Relaxed structures from a DFT study of Si on Ga's site at the intrinsic stacking fault on (111) in GaAs (F-43m)

They can include metastable forms, forms that only their symmetry keeps from distorting, and reference structures, such as a clean host or a free molecule. Many lattices were held, and may come from another functional. Learned potentials proposed many of the starting structures, and made any amorphous part.

A periodic cell with the fault and a point defect at one site (96 As, 95 Ga and 1 Si atoms, charge +1), relaxed in r2SCAN:
192
Lattice="12.0318 -6.9465 0 0 13.8931 0 0 0 26.2312" pbc="T T T"
Ga 10.05 -3.457 0.003
Ga 4.011 -0.027 0.004
Ga 1.981 3.49 0.003
Ga 10.002 3.488 0.003
Ga 8.02 6.919 0.003
Ga 2.03 10.434 0.004
As 6.017 -3.473 2.442
As 10.02 -3.466 2.447
As 0 0.001 2.378
As 4.02 0.003 2.447
As 8.021 0 2.44
As 2.013 3.481 2.447
As 6.015 3.473 2.442
As 10.024 3.464 2.447
As 0 6.948 2.442
As 4.011 6.947 2.44
As 8.012 6.95 2.447
As 2.008 10.411 2.447
Ga 2.027 -1.17 3.244
Ga 0.001 2.341 3.243
Ga 10.005 5.777 3.243
Ga 8.017 -4.628 3.27
Ga 6.025 -1.162 3.268
Ga 10.027 -1.147 3.268
Ga 4.016 2.319 3.27
Ga 8.013 2.311 3.268
Ga 2.006 5.8 3.268
Ga 6.008 5.785 3.268
Ga 0 9.257 3.27
Ga 4.02 9.257 3.268
As 8.021 -4.63 5.718
As 1.995 -1.151 5.698
As 6.016 -1.157 5.717
As 10.026 -1.158 5.717
As 0.001 2.303 5.697
As 4.013 2.316 5.719
As 8.023 2.315 5.717
As 2.007 5.788 5.717
As 6.017 5.79 5.717
As 10.038 5.795 5.697
As 0.001 9.261 5.719
As 4.01 9.261 5.717
Ga 10.026 -5.788 6.532
Ga 4.006 -2.313 6.525
Ga 8.021 -2.315 6.539
Ga 2.008 1.159 6.532
Ga 6.018 1.159 6.539
Ga 10.028 1.157 6.539
Ga 0.001 4.626 6.525
Ga 4.013 4.632 6.539
Ga 8.027 4.634 6.524
Ga 2.006 8.103 6.539
Ga 6.016 8.105 6.538
Ga 0.001 11.576 6.532
As 10.028 -5.79 8.983
As 4.006 -2.313 8.979
As 8.021 -2.316 8.988
As 2.005 1.157 8.984
As 6.017 1.158 8.988
As 10.027 1.157 8.988
As 0.001 4.625 8.978
As 4.012 4.631 8.988
As 8.027 4.634 8.978
As 2.006 8.104 8.988
As 6.016 8.105 8.988
As 0.001 11.579 8.984
Ga 6.013 -3.471 9.806
Ga 10.028 -3.474 9.809
Ga 0.001 0 9.81
Ga 4.011 0 9.81
Ga 8.022 0 9.812
Ga 2.006 3.472 9.809
Ga 6.02 3.476 9.806
Ga 10.028 3.474 9.809
Ga 0.001 6.942 9.806
Ga 4.011 6.947 9.812
Ga 8.023 6.947 9.809
Ga 2.005 10.421 9.81
As 6.014 -3.472 12.273
As 10.027 -3.473 12.275
As 0 0 12.276
As 4.01 0 12.276
As 8.021 0 12.277
As 2.004 3.473 12.276
As 6.018 3.475 12.273
As 10.026 3.474 12.276
As 0 6.944 12.273
As 4.01 6.947 12.277
As 8.021 6.946 12.275
As 2.005 10.42 12.276
Ga 10.026 -5.789 13.099
Ga 4.01 -2.316 13.103
Ga 8.019 -2.316 13.098
Ga 2.005 1.158 13.1
Ga 6.015 1.159 13.099
Ga 10.027 1.157 13.098
Ga -0.001 4.631 13.103
Ga 4.011 4.63 13.098
Ga 8.02 4.631 13.102
Ga 2.003 8.104 13.098
Ga 6.015 8.106 13.098
Ga -0.001 11.578 13.1
As 10.026 -5.788 15.568
As 4.012 -2.316 15.572
As 8.02 -2.315 15.567
As 2.005 1.159 15.569
As 6.015 1.159 15.567
As 10.026 1.159 15.567
As 0 4.634 15.572
As 4.01 4.632 15.567
As 8.019 4.631 15.572
As 2.004 8.105 15.567
As 6.015 8.106 15.567
As -0.001 11.578 15.568
Ga 6.019 -3.474 16.39
Ga 10.025 -3.472 16.384
Ga 0 0.001 16.383
Ga 4.011 0.002 16.385
Ga 8.021 0.001 16.383
Ga 2.006 3.475 16.385
Ga 6.013 3.473 16.39
Ga 10.026 3.473 16.385
Ga 4.01 6.948 16.383
Ga 8.02 6.948 16.384
Ga 0 6.951 16.39
Ga 2.005 10.42 16.385
As 6.022 -3.476 18.85
As 10.025 -3.469 18.843
As -0.001 0.001 18.841
As 4.012 0.001 18.844
As 8.02 0.001 18.841
As 2.005 3.477 18.844
As 10.024 3.472 18.844
As 4.01 6.948 18.841
As 8.018 6.947 18.843
As 2.006 10.419 18.844
As 6.008 3.471 18.85
As -0.001 6.955 18.85
Ga 2.006 -1.157 19.646
Ga -0.001 2.319 19.645
Ga 10.024 5.789 19.645
Ga 8.029 -4.634 19.667
Ga 6.018 -1.159 19.657
Ga 10.026 -1.153 19.657
Ga 4.002 2.312 19.668
Ga 8.017 2.315 19.657
Ga 2.004 5.794 19.657
Ga 6.012 5.788 19.657
Ga -0.001 9.273 19.668
Ga 4.014 9.262 19.657
As 8.032 -4.636 22.136
As 2.013 -1.162 22.11
As 6.021 -1.16 22.118
As 10.026 -1.15 22.117
As -0.001 2.327 22.109
As 3.999 2.31 22.137
As 8.015 2.313 22.117
As 2.005 5.797 22.117
As 6.01 5.787 22.117
As 10.017 5.785 22.109
As -0.001 9.276 22.137
As 4.016 9.26 22.117
Ga 10.049 -5.801 22.918
Ga 4.02 -2.32 22.929
Ga 8.028 -2.314 22.936
Ga 1.982 1.146 22.919
Ga 6.012 1.153 22.937
Ga 10.023 1.165 22.937
Ga 0 4.644 22.929
Ga 4.003 4.632 22.937
Ga 8.011 4.627 22.929
Ga 2.008 8.112 22.937
Ga 6.019 8.1 22.937
Ga -0.001 11.606 22.919
As 10.075 -5.816 25.415
As 4.024 -2.323 25.388
As 8.035 -2.326 25.394
As 1.956 1.131 25.415
As 5.999 1.152 25.394
As 10.029 1.176 25.394
As 0 4.648 25.388
As 3.997 4.62 25.394
As 8.007 4.624 25.388
As 2.002 8.123 25.394
As 6.033 8.099 25.394
As 0 11.635 25.415
Ga 6.029 -3.48 26.222
Si 0 0.001 26.215
Ga 8.021 0.001 26.22
Ga 6.003 3.467 26.222
Ga 4.011 6.947 26.219
Ga 0 6.962 26.222
